Relaxed structures: Al0.125Ga0.875As/Al0.8125Ga0.1875As on GaAs(001)

Each layer is strained to the substrate's lattice, and an alloy is one quasirandom cell.

A superlattice of the two layers (Al23As48Ga25), relaxed in r2SCAN:
96
Lattice="7.9917 0 0 0 7.9917 0 0 0 33.9826" pbc="T T T"
Ga 3.997 3.998 0.702
Ga 7.991 3.998 0.7
Ga 3.996 7.99 0.703
Al 7.989 7.99 0.7
As 5.996 0.002 2.117
As 1.998 3.997 2.117
As 5.994 3.994 2.118
As 1.995 7.991 2.115
Ga 1.999 1.997 3.534
Al 5.992 1.996 3.531
Ga 1.999 5.994 3.532
Ga 5.993 5.993 3.53
As 3.997 1.999 4.946
As 7.989 1.998 4.944
As 0 5.994 4.945
As 3.996 5.993 4.946
Ga 0.002 0 6.36
Ga 3.994 0 6.36
Ga 0.002 3.995 6.36
Ga 3.994 3.996 6.36
As 5.994 0 7.773
As 1.999 3.997 7.773
As 5.993 3.996 7.772
As 1.998 7.991 7.774
Ga 1.998 1.999 9.186
Ga 5.994 1.999 9.186
Ga 1.998 5.992 9.186
Ga 5.994 5.992 9.186
As 0 1.996 10.601
As 3.996 1.998 10.6
As 0.001 5.996 10.6
As 3.995 5.994 10.599
Ga 0 3.997 12.01
Ga 3.996 3.997 12.013
Ga 3.995 7.99 12.015
Al 7.99 7.99 12.014
As 1.996 0 13.427
As 5.994 0.002 13.428
As 1.997 3.995 13.426
As 5.994 3.993 13.426
Ga 1.999 1.999 14.845
Al 5.992 1.998 14.842
Ga 2 5.992 14.841
Ga 5.993 5.992 14.838
As 3.999 1.996 16.26
As 7.988 1.997 16.259
As 0 5.995 16.258
As 3.996 5.996 16.258
Al 3.994 -0.001 17.677
Al 0.002 3.997 17.668
Ga 3.995 3.998 17.673
Al 0.002 7.991 17.673
As 1.998 -0.001 19.092
As 5.993 0.003 19.089
As 1.995 3.996 19.091
As 5.997 3.993 19.088
Al 1.999 1.999 20.507
Al 5.993 1.999 20.51
Al 1.998 5.992 20.504
Ga 5.992 5.992 20.507
As 0 1.999 21.923
As 3.995 1.995 21.924
As 0.003 5.994 21.926
As 3.993 5.997 21.925
Al 3.998 0.001 23.346
Al 7.99 0.001 23.342
Ga 3.997 3.996 23.342
Al 7.99 3.995 23.338
As 1.999 -0.001 24.76
As 5.994 0 24.762
As 1.994 3.996 24.761
As 5.997 3.996 24.762
Al 1.999 1.999 26.178
Al 5.993 1.999 26.178
Al 1.999 5.993 26.178
Al 5.993 5.993 26.178
As 3.997 1.994 27.596
As 7.991 1.999 27.596
As 0 5.994 27.594
As 3.996 5.997 27.595
Al 0.001 3.998 29.011
Ga 3.997 3.997 29.015
Al 0 7.991 29.014
Al 3.996 7.99 29.019
As 1.997 0.001 30.433
As 5.995 0.003 30.433
As 1.996 3.994 30.433
As 5.997 3.993 30.433
Al 1.999 5.992 31.845
Al 1.999 1.999 31.851
Al 5.993 1.998 31.855
Ga 5.993 5.992 31.851
As 0 1.997 33.266
As 3.995 1.998 33.266
As 0.005 5.995 33.265
As 3.992 5.994 33.265
